Relaxed structures: P63mc InN(10-10) on P2/c GdTaO4(001)

3 cells of InN(10-10) on 2 of GdTaO4(001), with [0001] along [010]; the film is strained by −3.2% and −4.6% in the plane and +3.8% along its normal. The learned potential PET-MAD placed the film on the substrate, for up to three pairs of terminations. DFT then relaxed up to 6 Å on each side of the interface, with the rest of the substrate held and the rest of the film rigid, and the same atoms of each slab alone.

The interface (14 Gd, 48 In, 48 N, 56 O and 14 Ta atoms), relaxed in r2SCAN+rVV10:
180
Lattice="0 5.4617 0 -10.282 0 0 0 0 56" pbc="T T F"
O -10.032 2.74 6.545
O -4.891 2.74 6.545
O -6.906 5.14 6.728
O -1.765 5.14 6.728
Gd -8.4 1.294 7.644
Gd -3.26 1.294 7.644
Ta -5.8 3.945 7.592
Ta -0.659 3.945 7.592
O -9.615 5.08 8.341
O -4.474 5.08 8.341
O -7.12 2.975 8.682
O -1.979 2.975 8.682
O -9.792 2.45 9.148
O -4.651 2.45 9.148
O -7.186 0.409 9.412
O -2.045 0.409 9.412
Ta -6 1.624 10.236
Ta -0.859 1.624 10.236
Gd -8.588 4.163 10.226
Gd -3.448 4.163 10.226
O -9.991 0.396 11.035
O -4.85 0.396 11.035
O -7.353 2.407 11.451
O -2.212 2.407 11.451
O -10.112 3.023 11.654
O -4.971 3.023 11.654
O -7.5 5.005 12.077
O -2.359 5.005 12.077
Gd -8.889 1.283 12.859
Gd -3.748 1.283 12.859
Ta -6.319 3.785 12.859
Ta -1.178 3.785 12.859
O -10.278 5.005 13.642
O -5.137 5.005 13.642
O -7.653 3.068 14.137
O -2.512 3.068 14.137
O -5.294 2.394 14.226
O -0.153 2.394 14.226
O -7.81 0.457 14.722
O -2.669 0.457 14.722
Ta -6.628 1.676 15.504
Ta -1.487 1.676 15.504
Gd -9.199 4.179 15.504
Gd -4.058 4.179 15.504
O -5.447 0.457 16.287
O -0.306 0.457 16.287
O -7.962 2.394 16.782
O -2.821 2.394 16.782
O -5.604 3.068 16.871
O -0.463 3.068 16.871
O -8.119 5.005 17.366
O -2.978 5.005 17.366
Gd -9.508 1.283 18.149
Gd -4.367 1.283 18.149
Ta -6.938 3.785 18.149
Ta -1.797 3.785 18.149
O -5.756 5.005 18.931
O -0.615 5.005 18.931
O -3.146 3.016 19.336
O -8.29 3.076 19.306
O -5.907 2.343 19.652
O -0.774 2.446 19.669
O -8.363 0.564 20.094
O -3.288 0.572 20.116
Gd -4.634 4.131 20.688
Gd -9.721 4.217 20.675
Ta -7.115 1.596 21.043
Ta -2.162 1.781 20.983
O -0.796 0.471 21.558
O -6.011 0.12 21.65
O -8.166 3.048 21.923
O -2.955 3.346 21.923
O -5.785 2.861 22.315
O -0.564 3.309 22.46
O -2.934 0.889 22.736
O -8.037 0.568 22.787
Ta -7.003 4.351 23.093
Ta -1.715 4.804 23.071
Gd -9.505 1.96 23.716
Gd -4.161 2.378 24.118
O -0.461 0.02 24.247
O -5.574 4.493 24.285
O -8.296 3.889 24.383
O -2.8 4.125 24.46
N -5.687 1.818 25.926
N -9.247 1.696 25.999
N -2.543 1.74 25.992
In -9.254 5.025 26.07
In -2.411 5.128 26.308
In -5.787 5.189 26.284
In -7.496 2.343 27.028
In -0.736 2.257 27.084
N -0.652 4.392 27.207
N -7.534 4.473 27.217
In -4.113 2.324 27.337
N -4.124 4.453 27.356
N -0.678 1.712 29.194
N -7.522 1.752 29.157
In -0.65 5.031 29.262
In -7.543 5.07 29.261
N -4.111 1.722 29.358
In -4.106 5.053 29.39
In -9.235 2.305 30.335
In -5.869 2.326 30.386
In -2.348 2.312 30.387
N -9.235 4.449 30.399
N -2.35 4.449 30.409
N -5.857 4.461 30.416
N -9.242 1.737 32.437
N -5.815 1.737 32.437
N -2.388 1.737 32.437
In -9.242 5.062 32.448
In -5.815 5.062 32.448
In -2.387 5.062 32.448
In -7.529 2.33 33.562
In -4.101 2.33 33.562
In -0.674 2.33 33.562
N -7.528 4.467 33.573
N -4.101 4.467 33.573
N -0.674 4.467 33.573
N -7.528 1.737 35.619
N -4.101 1.737 35.619
N -0.674 1.737 35.619
In -7.528 5.062 35.63
In -4.101 5.062 35.63
In -0.674 5.062 35.63
In -9.242 2.33 36.743
In -5.815 2.33 36.743
In -2.388 2.33 36.743
N -9.242 4.467 36.754
N -5.815 4.467 36.754
N -2.387 4.467 36.754
N -9.242 1.737 38.8
N -5.815 1.737 38.8
N -2.388 1.737 38.8
In -9.242 5.062 38.812
In -5.815 5.062 38.812
In -2.387 5.062 38.812
In -7.529 2.33 39.925
In -4.101 2.33 39.925
In -0.674 2.33 39.925
N -7.528 4.467 39.936
N -4.101 4.467 39.936
N -0.674 4.467 39.936
N -7.528 1.737 41.982
N -4.101 1.737 41.982
N -0.674 1.737 41.982
In -7.528 5.062 41.993
In -4.101 5.062 41.993
In -0.674 5.062 41.993
In -9.242 2.33 43.107
In -5.815 2.33 43.107
In -2.388 2.33 43.107
N -9.242 4.467 43.118
N -5.815 4.467 43.118
N -2.387 4.467 43.118
N -9.244 1.726 45.157
N -5.816 1.726 45.157
N -2.389 1.726 45.157
In -9.243 5.049 45.183
In -5.816 5.049 45.183
In -2.388 5.049 45.183
In -7.53 2.349 46.234
In -4.103 2.349 46.234
In -0.676 2.349 46.234
N -7.529 4.478 46.312
N -4.102 4.478 46.312
N -0.675 4.478 46.312
N -7.53 1.719 48.322
N -4.103 1.719 48.322
N -0.676 1.719 48.322
In -7.527 5.06 48.426
In -4.1 5.06 48.426
In -0.672 5.06 48.426
In -9.244 2.521 49.214
In -5.817 2.521 49.214
In -2.389 2.521 49.214
N -9.242 4.532 49.527
N -5.815 4.532 49.527
N -2.388 4.532 49.527

The strained slab of P63mc InN(10-10) alone (48 In and 48 N atoms), relaxed in r2SCAN+rVV10:
96
Lattice="0 5.4617 0 -10.282 0 0 0 0 38.4" pbc="T T F"
N -9.235 1.816 7.453
N -5.808 1.816 7.453
N -2.381 1.816 7.453
In -9.236 5.251 7.719
In -5.809 5.251 7.719
In -2.381 5.251 7.719
In -7.521 2.344 8.55
In -4.094 2.344 8.55
In -0.667 2.344 8.55
N -7.522 4.468 8.65
N -4.095 4.468 8.65
N -0.668 4.468 8.65
N -7.523 1.768 10.669
N -4.096 1.769 10.669
N -0.668 1.769 10.669
In -7.524 5.099 10.728
In -4.096 5.099 10.728
In -0.669 5.099 10.728
In -9.237 2.342 11.791
In -5.81 2.342 11.791
In -2.382 2.342 11.791
N -9.237 4.483 11.819
N -5.81 4.483 11.819
N -2.383 4.483 11.819
N -9.239 1.758 13.858
N -5.812 1.758 13.858
N -2.385 1.758 13.858
In -9.239 5.083 13.869
In -5.812 5.083 13.869
In -2.385 5.083 13.869
In -7.526 2.352 14.982
In -4.098 2.352 14.982
In -0.671 2.352 14.982
N -7.526 4.488 14.993
N -4.098 4.488 14.993
N -0.671 4.488 14.993
N -7.526 1.758 17.039
N -4.098 1.758 17.039
N -0.671 1.758 17.039
In -7.526 5.083 17.051
In -4.098 5.083 17.051
In -0.671 5.083 17.051
In -9.239 2.352 18.164
In -5.812 2.352 18.164
In -2.385 2.352 18.164
N -9.239 4.488 18.175
N -5.812 4.488 18.175
N -2.385 4.488 18.175
N -9.239 1.758 20.221
N -5.812 1.758 20.221
N -2.385 1.758 20.221
In -9.239 5.083 20.232
In -5.812 5.083 20.232
In -2.385 5.083 20.232
In -7.526 2.352 21.346
In -4.098 2.352 21.346
In -0.671 2.352 21.346
N -7.526 4.488 21.357
N -4.098 4.488 21.357
N -0.671 4.488 21.357
N -7.526 1.758 23.403
N -4.098 1.758 23.403
N -0.671 1.758 23.403
In -7.526 5.083 23.414
In -4.098 5.083 23.414
In -0.671 5.083 23.414
In -9.239 2.352 24.527
In -5.812 2.352 24.527
In -2.385 2.352 24.527
N -9.239 4.488 24.539
N -5.812 4.488 24.539
N -2.385 4.488 24.539
N -9.241 1.748 26.578
N -5.814 1.748 26.578
N -2.386 1.748 26.578
In -9.24 5.07 26.604
In -5.813 5.07 26.604
In -2.385 5.07 26.604
In -7.527 2.37 27.654
In -4.1 2.37 27.654
In -0.673 2.37 27.654
N -7.526 4.5 27.732
N -4.099 4.5 27.732
N -0.672 4.5 27.732
N -7.528 1.74 29.743
N -4.1 1.74 29.743
N -0.673 1.74 29.743
In -7.524 5.082 29.847
In -4.097 5.082 29.847
In -0.67 5.082 29.847
In -9.241 2.542 30.635
In -5.814 2.542 30.635
In -2.386 2.542 30.635
N -9.239 4.553 30.948
N -5.812 4.553 30.948
N -2.385 4.553 30.948
